Relaxed structures from a DFT study of interstitial O near the interface of amorphous Al2O3 on amorphous InGaZn4O7

They can include metastable forms and reference structures, such as a clean host or a free molecule. Learned potentials proposed many of the starting structures, and made any amorphous part.

A periodic cell (Al52Ga11In11O156Zn44), relaxed in r2SCAN:
274
Lattice="11 0 0 0 11 0 0 0 25.5228" pbc="T T T"
O 2.18 0.299 0.022
Al 3.62 1.335 0.066
Zn 3.556 4.354 0.075
Zn 0.544 1.305 0.189
O 5.503 3.877 0.181
O 8.565 7.742 0.175
Al 10.661 4.562 0.325
Zn 2.306 6.897 0.306
Zn 5.087 8.604 0.376
Ga 6.661 0.474 0.459
Zn 10.524 7.898 0.455
O 6.994 9.698 0.566
In 7.559 5.813 0.663
O 3.2 8.791 0.783
Zn 8.609 2.275 1.394
O 2.975 5.573 1.472
O 5.986 7.173 1.451
O 3.957 1.866 1.722
O 10.405 1.513 1.809
O 7.754 3.979 2.022
O 6.905 1.319 2.053
O 10.806 4.453 2.11
O 0.818 7.616 2.097
In 7.738 8.45 2.129
In 5.735 3.157 2.287
Zn 4.454 6.479 2.421
Zn 1.259 5.724 2.524
O 8.649 6.588 2.567
Zn 2.357 8.841 2.623
Zn 10.748 10.872 2.799
O 9.537 9.354 2.966
O 1.694 10.626 3.041
Ga 3.044 0.919 3.052
Zn 0.239 2.762 3.147
O 4.805 4.823 3.423
In 8.863 4.809 3.643
Zn 10.472 7.684 3.571
O 2.072 2.385 3.741
O 3.791 7.882 3.65
O 6.958 9.592 3.667
O 4.429 0.022 3.845
Zn 6.4 0.594 3.826
O 5.874 2.455 4.291
O 1.805 5.5 4.417
In 3.196 3.913 4.534
Zn 5.258 8.967 4.456
Ga 8.689 10.013 4.616
O 10.129 3.375 4.686
O 10.335 0.164 4.784
Zn 5.691 5.776 4.891
O 0.912 8.36 4.878
O 9.874 6.311 5.046
Zn 2.597 7.29 5.119
Zn 1.061 10.313 5.233
O 7.491 5.026 5.294
O 7.746 0.408 5.413
O 6.362 7.417 5.578
Zn 4.358 0.543 5.717
In 0.259 4.848 5.775
O 8.939 8.658 5.832
Zn 9.472 1.536 5.949
Ga 8.122 6.89 5.934
In 6.574 3.157 6.13
O 2.487 0.277 6.166
O 4.394 3.785 6.205
O 4.249 5.305 6.246
O 5.084 9.762 6.222
O 1.672 3.603 6.661
In 10.758 7.987 6.652
O 3.26 7.792 6.856
Zn 6.698 10.76 6.93
O 5.5 1.421 7.049
Zn 1.542 1.663 7.005
O 8.283 2.489 7.178
Zn 5.358 8.157 7.268
O 0.572 6.197 7.446
O 0.807 9.552 7.449
Zn 2.868 9.655 7.417
O 10.741 1.48 7.609
O 8.745 6.911 7.754
O 6.314 4.104 8.116
Zn 4.74 5.13 8.199
Zn 2.371 6.817 8.228
Ga 1.97 3.862 8.492
O 6.783 9.611 8.463
Zn 4.282 1.238 8.55
Zn 9.762 2.882 8.571
O 5.639 6.813 8.6
Zn 0.08 10.861 8.656
Zn 7.028 2.412 8.785
Zn 7.354 5.676 8.837
O 2.601 2.158 8.864
O 3.883 10.353 8.939
Zn 10.269 5.739 8.973
O 3.087 5.145 9.165
In 8.38 8.526 9.202
O 0.41 4.014 9.433
O 8.81 4.497 9.356
O 9.549 10.167 9.713
O 5.721 1.451 9.921
O 2.373 7.767 9.854
O 8.587 2.073 10.081
Zn 5.711 10.268 10.073
O 1.193 0.004 10.267
O 10.444 7.182 10.253
Zn 5.571 7.334 10.448
O 7.561 7.095 10.467
In 2.868 9.643 10.694
Ga 8.578 0.404 10.827
In 2.174 1.739 10.959
Ga 8.441 3.712 11.111
Ga 1.091 7.3 11.054
O 6.615 3.94 11.333
Zn 3.464 5.141 11.253
O 4.78 8.884 11.277
O 7.194 10.385 11.347
Ga 5.43 2.502 11.39
Zn 0.43 4.42 11.389
Zn 10.815 10.033 11.43
O 3.728 3.219 11.525
O 3.507 0.355 11.811
O 9.629 4.965 11.85
Zn 9.009 6.967 11.767
O 4.944 6.166 11.959
O 1.705 5.804 12.053
O 1.207 8.842 12.051
O 9.784 0.454 12.202
O 0.749 2.682 12.165
O 9.411 8.672 12.664
Zn 6.48 5.328 12.769
O 8.462 2.675 12.88
Zn 4.734 7.867 12.998
Zn 7.747 9.598 13.02
O 5.652 1.645 13.121
Ga 10.195 2.017 13.138
Al 4.138 0.55 13.415
O 8.009 6.245 13.617
Zn 0.025 8.601 13.696
Zn 9.67 5.293 13.804
O 3.009 7.546 13.883
Zn 4.315 3.285 14.039
Al 2.003 6.087 14.025
Ga 7.12 2.444 14.109
Zn 1.591 2.69 14.141
O 6.346 8.333 14.108
O 2.724 4.443 14.22
O 0.22 6.684 14.229
O 3.215 1.675 14.302
O 6.186 4.091 14.325
O 4.233 9.996 14.33
O 0.214 1.262 14.42
O 10.528 3.736 14.39
O 7.21 10.649 14.602
O 1.246 9.638 14.841
Al 2.864 8.935 14.945
Al 7.574 7.324 14.975
Al 5.791 9.77 15.254
Al 0.371 0.01 15.556
O 7.803 1.901 15.756
O 9.05 7.826 15.846
O 9.716 10.428 15.949
Al 8.133 0.193 15.968
Al 5.893 4.784 16.05
O 4.345 5.705 16.004
O 1.82 6.015 15.988
O 4.59 3.259 16.144
Al 10.757 3.773 16.11
Al 2.963 4.442 16.138
Al 0.182 6.718 16.055
O 6.826 6.378 16.237
O 1.494 3.26 16.254
O 5.322 0.165 16.551
O 10.1 5.42 16.584
O 3.191 8.423 16.591
O 6.368 8.906 16.7
O 7.39 4.157 16.975
Al 9.733 8.973 16.966
O 0.902 0.535 17.069
Al 4.83 1.791 17.089
O 0.334 8.199 17.069
O 9.85 2.859 17.242
Al 3.505 6.497 17.402
Al 1.613 2.001 17.526
Al 7.955 2.535 17.523
Al 8.531 5.384 17.526
O 7.735 0.027 17.716
Al 6.413 7.466 17.798
Al 1.925 8.657 17.828
O 3.282 1.541 17.933
O 3.067 4.727 17.927
Al 6.077 10.255 17.977
O 6.157 2.334 18.194
O 5.016 6.56 18.436
O 7.774 6.608 18.573
O 2.416 7.197 18.625
O 9.47 9.431 18.665
O 2.219 10.038 18.84
O 1.088 2.939 18.925
O 8.774 1.908 19.1
Al 10.189 3.077 19.099
O 9.162 4.578 19.081
O 5.973 8.826 19.078
Al 8.932 0.144 19.235
Al 3.324 0.351 19.249
O 5.083 0.139 19.328
Al 2.501 4.181 19.479
Al 5.733 3.09 19.711
O 6.444 4.684 20.046
O 3.933 3.096 20.106
O 1.126 5.291 20.066
Al 8.176 5.62 20.144
Al 5.181 5.923 20.076
O 0.722 8.408 20.142
Al 9.995 8.496 20.054
O 10.67 0.252 20.256
Al 2.013 6.956 20.332
Al 1.175 10.141 20.416
O 9.348 6.978 20.463
O 7.746 10.796 20.548
O 3.56 5.569 20.639
Al 5.026 8.636 20.565
O 2.437 0.423 20.789
Al 6.097 0.336 20.867
O 10.522 3.032 20.943
O 3.296 8.329 20.979
O 5.907 2.066 21.144
O 5.841 7.151 21.189
Al 0.558 4.367 21.426
O 9.508 9.176 21.637
Al 10.738 1.427 21.662
O 5.282 9.975 21.659
Al 4.263 2.62 21.845
O 8.349 5.546 22.015
O 2.167 3.763 22.059
O 1.818 6.628 22.144
Al 9.021 7.292 22.183
Al 8.397 10.474 22.219
O 0.944 10.056 22.355
O 9.223 1.121 22.503
Al 3.273 5.326 22.515
Al 2.343 0.308 22.579
Al 2.957 8.064 22.749
O 3.956 1.137 22.766
O 4.701 4.072 22.821
O 1.059 1.601 22.938
O 6.824 0.314 22.98
O 10.768 4.82 22.962
O 7.623 7.922 23.006
Al 5.96 7.21 23.081
O 4.194 6.822 23.165
Al 8.934 4.579 23.328
O 10.421 7.49 23.28
O 7.53 3.379 23.385
Al 10.61 9.305 23.377
Al 5.055 10.552 23.385
Al 7.885 1.662 23.517
O 3.243 9.839 23.496
Al 0.795 6.35 23.659
Al 1.641 3.245 23.779
O 8.954 9.937 23.889
Al 6.022 4.21 24.011
O 2.279 5.085 24.111
O 5.74 8.854 24.089
O 6.514 5.875 24.218
O 1.921 7.858 24.226
Al 7.702 8.867 24.552
O 3.012 2.713 24.768
Al 2.114 9.554 25.028
O 5.04 0.399 25.079
O 0.38 3.14 25.096
O 9.058 4.733 25.104
O 0.29 9.542 25.088
O 8.032 1.459 25.233
O 0.342 6.133 25.435

A periodic cell (Al52Ga11In11O156Zn44), relaxed in r2SCAN:
274
Lattice="11 0 0 0 11 0 0 0 25.5228" pbc="T T T"
Zn 3.583 4.391 0.05
O 5.535 3.899 0.148
Zn 0.585 1.347 0.188
O 8.574 7.755 0.158
Al 10.669 4.591 0.342
Zn 2.265 6.943 0.34
Zn 10.522 7.904 0.445
Zn 5.089 8.637 0.357
Ga 6.645 0.488 0.512
O 7.008 9.719 0.566
In 7.553 5.814 0.653
O 3.208 8.833 0.774
Zn 8.64 2.271 1.401
O 2.994 5.599 1.436
O 5.994 7.21 1.398
O 4.087 1.787 1.636
O 10.438 1.548 1.805
O 7.791 3.942 2.035
O 6.92 1.324 2.124
O 10.825 4.492 2.131
O 0.87 7.597 2.104
In 7.746 8.444 2.109
In 5.754 3.167 2.232
Zn 4.469 6.521 2.371
O 8.604 6.559 2.519
Zn 1.357 5.686 2.573
Zn 2.389 8.866 2.608
Zn 10.705 10.892 2.751
Ga 3.085 0.934 2.959
O 9.553 9.346 2.956
O 1.682 10.654 3.005
Zn 0.345 2.795 3.138
O 4.931 4.87 3.258
O 2.211 2.481 3.495
In 8.934 4.81 3.612
Zn 10.532 7.715 3.56
O 3.802 7.894 3.63
O 6.966 9.59 3.639
O 4.386 10.989 3.841
Zn 6.299 0.625 3.862
O 5.521 2.52 4.344
O 1.962 5.441 4.432
Zn 5.298 8.924 4.436
In 3.504 3.789 4.55
Ga 8.653 10.027 4.596
O 10.247 3.398 4.709
O 10.305 0.174 4.771
Zn 5.779 5.733 4.793
O 0.944 8.377 4.905
O 9.919 6.364 4.98
Zn 1.089 10.342 5.033
Zn 2.63 7.265 5.094
O 7.595 4.997 5.276
O 7.687 0.45 5.352
O 6.369 7.375 5.534
Zn 4.264 0.447 5.737
In 0.333 4.93 5.707
O 8.912 8.678 5.83
Zn 9.461 1.571 5.923
Ga 8.135 6.872 5.904
O 4.673 4.683 6.038
O 2.435 0.035 6.208
O 2.366 2.864 6.192
In 6.446 3.231 6.173
O 5.131 9.726 6.194
In 10.74 8.029 6.645
O 1.837 4.029 6.905
O 3.265 7.666 6.865
Zn 6.672 10.793 6.912
O 5.398 1.434 7.019
O 8.22 2.469 7.142
Zn 1.568 1.387 7.211
Zn 5.35 8.13 7.236
O 0.516 6.213 7.44
Zn 2.768 9.499 7.482
O 10.727 1.48 7.639
O 8.706 6.885 7.733
O 0.765 9.408 7.711
Zn 4.658 5.124 7.918
O 6.228 4.025 8.197
Zn 2.308 6.749 8.252
O 5.595 6.746 8.529
O 6.764 9.643 8.46
Zn 4.263 1.166 8.571
Zn 9.706 2.876 8.553
Zn 10.996 10.833 8.725
Zn 7 2.349 8.783
Ga 2.011 3.808 8.768
Zn 7.286 5.613 8.828
O 2.554 2.072 8.939
O 3.835 10.292 8.93
Zn 10.23 5.736 8.955
O 3.174 5.127 9.208
In 8.334 8.497 9.159
O 8.787 4.475 9.341
O 0.383 4.026 9.511
O 9.475 10.136 9.755
O 5.691 1.402 9.932
O 2.373 7.696 9.881
O 8.558 2.046 10.08
Zn 5.693 10.224 10.095
O 10.418 7.145 10.274
O 1.15 10.971 10.32
O 7.516 7.072 10.433
Zn 5.506 7.259 10.391
In 2.835 9.593 10.698
Ga 8.531 0.39 10.864
In 2.142 1.666 11.064
Ga 8.416 3.687 11.107
Ga 1.066 7.259 11.066
O 4.761 8.827 11.244
O 6.593 3.913 11.345
Zn 3.478 5.125 11.27
Ga 5.405 2.481 11.384
O 7.134 10.405 11.406
O 3.694 3.183 11.523
Zn 0.389 4.416 11.461
Zn 10.755 9.971 11.454
Zn 8.962 6.955 11.749
O 3.513 0.29 11.824
O 9.577 4.95 11.861
O 4.949 6.148 11.971
O 1.699 5.778 12.076
O 1.184 8.803 12.057
O 9.76 0.43 12.221
O 0.717 2.666 12.2
O 9.395 8.652 12.668
Zn 6.478 5.308 12.779
O 8.443 2.65 12.881
Zn 4.742 7.856 12.988
Zn 7.736 9.584 13.038
O 5.629 1.641 13.132
Ga 10.167 1.992 13.158
Al 4.135 0.531 13.425
O 7.994 6.247 13.622
Zn 0.012 8.578 13.71
Zn 9.648 5.292 13.817
O 3.013 7.537 13.882
Zn 4.306 3.264 14.05
Al 2.005 6.078 14.03
Ga 7.107 2.429 14.115
O 6.34 8.333 14.115
Zn 1.567 2.692 14.166
O 2.722 4.431 14.231
O 0.216 6.669 14.241
O 3.184 1.66 14.277
O 6.183 4.079 14.335
O 4.232 9.987 14.344
O 0.193 1.259 14.444
O 10.507 3.735 14.402
O 7.206 10.652 14.611
O 1.242 9.629 14.839
Al 2.862 8.924 14.945
Al 7.568 7.325 14.982
Al 5.791 9.769 15.264
Al 0.37 10.997 15.565
O 7.803 1.901 15.761
O 9.049 7.82 15.849
Al 8.136 0.193 15.973
O 4.347 5.696 16.006
O 1.827 6.014 15.994
O 9.714 10.418 15.953
O 4.58 3.244 16.143
Al 10.749 3.77 16.12
Al 2.965 4.435 16.143
Al 5.895 4.78 16.053
Al 0.188 6.711 16.066
O 6.82 6.378 16.241
O 1.487 3.256 16.261
O 5.321 0.164 16.558
O 10.104 5.417 16.598
O 3.191 8.42 16.593
O 6.385 8.91 16.704
O 7.393 4.157 16.979
Al 9.732 8.966 16.971
O 0.904 0.525 17.076
Al 4.829 1.788 17.101
O 0.335 8.197 17.073
O 9.847 2.853 17.252
Al 3.504 6.497 17.399
Al 1.609 1.996 17.536
Al 7.953 2.532 17.529
Al 8.534 5.383 17.535
O 7.74 0.039 17.721
Al 6.416 7.467 17.799
Al 1.928 8.662 17.834
O 3.28 1.54 17.94
O 3.068 4.726 17.929
Al 6.085 10.26 17.982
O 6.156 2.34 18.198
O 5.017 6.564 18.433
O 7.776 6.611 18.576
O 2.417 7.198 18.623
O 9.476 9.438 18.667
O 2.231 10.041 18.847
O 1.087 2.941 18.93
O 8.77 1.915 19.113
Al 10.188 3.08 19.108
O 9.166 4.583 19.088
O 5.978 8.829 19.075
Al 8.942 0.151 19.238
O 5.096 0.146 19.329
Al 3.336 0.354 19.257
Al 2.503 4.184 19.481
Al 5.735 3.096 19.716
O 6.449 4.69 20.05
O 3.934 3.102 20.101
O 1.131 5.297 20.066
Al 8.182 5.629 20.149
Al 5.187 5.93 20.073
O 0.732 8.418 20.143
Al 10.005 8.507 20.057
O 10.679 0.263 20.259
Al 2.021 6.962 20.331
Al 1.185 10.151 20.422
O 9.351 6.991 20.462
O 7.757 10.799 20.547
O 3.566 5.578 20.634
Al 5.034 8.642 20.561
O 2.449 0.432 20.797
Al 6.113 0.347 20.871
O 10.524 3.039 20.948
O 3.306 8.335 20.974
O 5.901 2.072 21.148
O 5.853 7.158 21.181
Al 0.567 4.37 21.423
O 9.528 9.189 21.639
Al 10.744 1.437 21.67
O 5.287 9.985 21.651
Al 4.252 2.631 21.844
O 2.182 3.767 22.049
O 8.369 5.552 22.018
O 1.829 6.642 22.139
Al 9.034 7.3 22.184
Al 8.411 10.482 22.218
O 0.95 10.075 22.364
O 9.233 1.129 22.516
Al 3.284 5.338 22.507
Al 2.347 0.323 22.588
Al 2.973 8.071 22.745
O 3.954 1.157 22.787
O 4.711 4.085 22.808
O 1.064 1.621 22.944
O 6.838 0.319 22.963
O 10.787 4.822 22.964
O 7.636 7.945 22.991
Al 5.977 7.221 23.071
O 4.21 6.831 23.157
Al 8.954 4.582 23.33
O 10.436 7.499 23.276
O 7.553 3.379 23.378
Al 10.618 9.314 23.379
Al 5.077 10.547 23.375
Al 7.892 1.658 23.535
O 3.259 9.843 23.484
Al 0.814 6.361 23.656
Al 1.644 3.277 23.778
O 8.967 9.953 23.89
Al 6.046 4.222 23.979
O 2.283 5.1 24.094
O 5.758 8.863 24.077
O 6.54 5.884 24.19
O 1.936 7.869 24.223
Al 7.709 8.885 24.547
O 3.018 2.746 24.768
O 5.073 0.388 25.047
Al 2.123 9.568 25.01
O 0.394 3.174 25.107
O 9.069 4.743 25.109
O 0.3 9.543 25.095
O 8.002 1.471 25.259
O 0.345 6.153 25.429
O 2.197 0.322 25.497
Al 3.654 1.34 25.511

A periodic cell (Al52Ga11In11O156Zn44), relaxed in r2SCAN:
274
Lattice="11 0 0 0 11 0 0 0 25.5228" pbc="T T T"
Zn 3.583 4.392 0.048
O 5.535 3.899 0.147
Zn 0.584 1.347 0.186
O 8.573 7.756 0.157
Al 10.669 4.591 0.341
Zn 2.263 6.945 0.342
Zn 10.521 7.905 0.441
Zn 5.089 8.636 0.356
Ga 6.645 0.488 0.511
O 7.008 9.72 0.565
In 7.553 5.814 0.652
O 3.209 8.834 0.774
Zn 8.639 2.272 1.4
O 2.994 5.6 1.435
O 5.995 7.21 1.399
O 4.086 1.788 1.636
O 10.438 1.549 1.804
O 7.791 3.944 2.035
O 6.92 1.326 2.123
O 10.825 4.492 2.13
O 0.871 7.597 2.103
In 7.747 8.445 2.109
In 5.754 3.168 2.231
Zn 4.469 6.521 2.37
O 8.608 6.561 2.519
Zn 1.357 5.686 2.572
Zn 2.389 8.867 2.608
Zn 10.706 10.893 2.75
Ga 3.085 0.934 2.959
O 9.553 9.347 2.956
O 1.682 10.655 3.005
Zn 0.345 2.795 3.137
O 4.931 4.871 3.258
O 2.211 2.481 3.496
In 8.935 4.811 3.612
Zn 10.531 7.714 3.557
O 3.802 7.895 3.63
O 6.966 9.591 3.639
O 4.386 10.989 3.841
Zn 6.3 0.625 3.861
O 5.522 2.521 4.344
O 1.963 5.441 4.432
Zn 5.298 8.925 4.435
In 3.504 3.789 4.55
Ga 8.653 10.027 4.596
O 10.248 3.398 4.708
O 10.305 0.175 4.771
Zn 5.779 5.734 4.793
O 0.944 8.377 4.903
O 9.919 6.364 4.981
Zn 1.089 10.342 5.033
Zn 2.63 7.266 5.093
O 7.595 4.998 5.275
O 7.687 0.45 5.352
O 6.369 7.375 5.534
Zn 4.265 0.449 5.736
In 0.334 4.93 5.707
O 8.912 8.678 5.831
Zn 9.461 1.571 5.923
Ga 8.135 6.873 5.904
O 4.674 4.684 6.037
O 2.436 0.037 6.207
O 2.368 2.864 6.193
In 6.447 3.232 6.172
O 5.13 9.726 6.194
In 10.741 8.029 6.644
O 1.837 4.029 6.905
O 3.265 7.667 6.864
Zn 6.672 10.793 6.912
O 5.399 1.435 7.02
O 8.22 2.47 7.141
Zn 1.568 1.388 7.21
Zn 5.35 8.131 7.236
O 0.516 6.213 7.44
Zn 2.768 9.5 7.481
O 10.727 1.481 7.638
O 8.705 6.885 7.733
O 0.765 9.41 7.708
Zn 4.658 5.125 7.918
O 6.229 4.026 8.197
Zn 2.308 6.75 8.252
O 5.595 6.747 8.529
O 6.764 9.643 8.46
Zn 4.263 1.166 8.571
Zn 9.705 2.876 8.553
Zn 10.996 10.833 8.725
Zn 7 2.349 8.782
Ga 2.011 3.809 8.768
Zn 7.286 5.614 8.828
O 2.554 2.073 8.938
O 3.834 10.293 8.93
Zn 10.23 5.737 8.955
O 3.174 5.128 9.208
In 8.334 8.497 9.159
O 8.787 4.475 9.341
O 0.383 4.026 9.511
O 9.475 10.136 9.754
O 5.69 1.403 9.931
O 2.372 7.697 9.88
O 8.558 2.047 10.08
Zn 5.693 10.225 10.094
O 10.417 7.146 10.273
O 1.15 10.971 10.319
O 7.516 7.073 10.433
Zn 5.507 7.26 10.391
In 2.835 9.594 10.698
Ga 8.531 0.391 10.864
In 2.142 1.666 11.064
Ga 8.415 3.688 11.106
Ga 1.066 7.26 11.065
O 4.76 8.828 11.243
O 6.593 3.913 11.345
Zn 3.478 5.126 11.27
Ga 5.405 2.481 11.384
O 7.135 10.405 11.405
O 3.695 3.184 11.523
Zn 0.389 4.416 11.461
Zn 10.755 9.972 11.454
Zn 8.961 6.956 11.749
O 3.513 0.291 11.823
O 9.577 4.951 11.861
O 4.948 6.148 11.971
O 1.699 5.778 12.076
O 1.184 8.804 12.057
O 9.76 0.43 12.22
O 0.717 2.667 12.2
O 9.395 8.653 12.667
Zn 6.478 5.308 12.778
O 8.442 2.649 12.88
Zn 4.742 7.857 12.988
Zn 7.736 9.584 13.038
O 5.63 1.642 13.131
Ga 10.167 1.992 13.158
Al 4.136 0.531 13.425
O 7.994 6.248 13.621
Zn 0.011 8.578 13.711
Zn 9.648 5.293 13.817
O 3.013 7.537 13.882
Zn 4.305 3.265 14.049
Al 2.005 6.079 14.029
Ga 7.106 2.429 14.114
O 6.34 8.334 14.114
Zn 1.567 2.692 14.166
O 2.721 4.432 14.23
O 0.217 6.669 14.241
O 3.184 1.66 14.277
O 6.183 4.08 14.335
O 4.232 9.988 14.343
O 0.192 1.259 14.444
O 10.505 3.735 14.402
O 7.205 10.653 14.61
O 1.242 9.63 14.838
Al 2.862 8.925 14.944
Al 7.568 7.325 14.982
Al 5.791 9.769 15.263
Al 0.37 10.998 15.565
O 7.803 1.901 15.76
O 9.049 7.821 15.848
Al 8.136 0.193 15.973
O 4.347 5.696 16.005
O 1.828 6.015 15.994
O 9.714 10.418 15.953
O 4.58 3.244 16.142
Al 10.748 3.77 16.119
Al 2.965 4.435 16.143
Al 5.895 4.781 16.053
Al 0.189 6.711 16.067
O 6.82 6.378 16.24
O 1.487 3.256 16.261
O 5.321 0.164 16.558
O 10.104 5.418 16.598
O 3.191 8.421 16.592
O 6.387 8.911 16.703
O 7.393 4.157 16.979
Al 9.732 8.966 16.971
O 0.904 0.526 17.076
Al 4.829 1.788 17.101
O 0.335 8.198 17.073
O 9.847 2.854 17.252
Al 3.504 6.496 17.398
Al 1.608 1.996 17.535
Al 7.953 2.532 17.529
Al 8.534 5.382 17.535
O 7.74 0.04 17.721
Al 6.416 7.468 17.799
Al 1.929 8.662 17.833
O 3.28 1.54 17.939
O 3.069 4.726 17.929
Al 6.086 10.26 17.981
O 6.156 2.341 18.197
O 5.017 6.564 18.432
O 7.776 6.612 18.575
O 2.417 7.199 18.623
O 9.476 9.439 18.666
O 2.231 10.042 18.846
O 1.087 2.942 18.929
O 8.77 1.915 19.113
Al 10.188 3.08 19.108
O 9.166 4.584 19.088
O 5.977 8.829 19.074
Al 8.942 0.151 19.237
O 5.096 0.147 19.328
Al 3.336 0.355 19.257
Al 2.504 4.185 19.481
Al 5.736 3.096 19.716
O 6.449 4.691 20.049
O 3.935 3.102 20.101
O 1.131 5.298 20.065
Al 8.182 5.629 20.149
Al 5.187 5.93 20.072
O 0.732 8.418 20.143
Al 10.005 8.507 20.057
O 10.68 0.264 20.259
Al 2.021 6.963 20.33
Al 1.185 10.152 20.422
O 9.35 6.992 20.461
O 7.757 10.799 20.547
O 3.566 5.578 20.634
Al 5.034 8.643 20.561
O 2.45 0.432 20.796
Al 6.113 0.347 20.87
O 10.524 3.04 20.948
O 3.306 8.336 20.973
O 5.902 2.072 21.148
O 5.853 7.158 21.18
Al 0.566 4.37 21.422
O 9.529 9.19 21.639
Al 10.744 1.437 21.669
O 5.287 9.985 21.65
Al 4.253 2.631 21.844
O 2.182 3.767 22.047
O 8.369 5.553 22.018
O 1.829 6.642 22.138
Al 9.034 7.3 22.183
Al 8.411 10.482 22.217
O 0.951 10.075 22.363
O 9.233 1.129 22.515
Al 3.284 5.339 22.506
Al 2.348 0.323 22.587
Al 2.973 8.071 22.745
O 3.954 1.157 22.786
O 4.711 4.085 22.807
O 1.064 1.622 22.944
O 6.838 0.319 22.963
O 10.786 4.822 22.963
O 7.636 7.946 22.99
Al 5.977 7.221 23.07
O 4.211 6.831 23.156
Al 8.954 4.583 23.33
O 10.436 7.499 23.276
O 7.553 3.379 23.378
Al 10.618 9.315 23.378
Al 5.077 10.547 23.374
Al 7.893 1.659 23.535
O 3.259 9.843 23.483
Al 0.814 6.361 23.656
Al 1.644 3.277 23.777
O 8.967 9.953 23.89
Al 6.046 4.223 23.979
O 2.283 5.1 24.093
O 5.758 8.863 24.077
O 6.541 5.885 24.189
O 1.936 7.869 24.223
Al 7.709 8.886 24.546
O 3.018 2.747 24.767
O 5.073 0.389 25.047
Al 2.123 9.568 25.01
O 0.394 3.174 25.107
O 9.069 4.743 25.108
O 0.301 9.543 25.094
O 8.002 1.472 25.259
O 0.345 6.153 25.428
O 2.197 0.322 25.497
Al 3.654 1.34 25.511
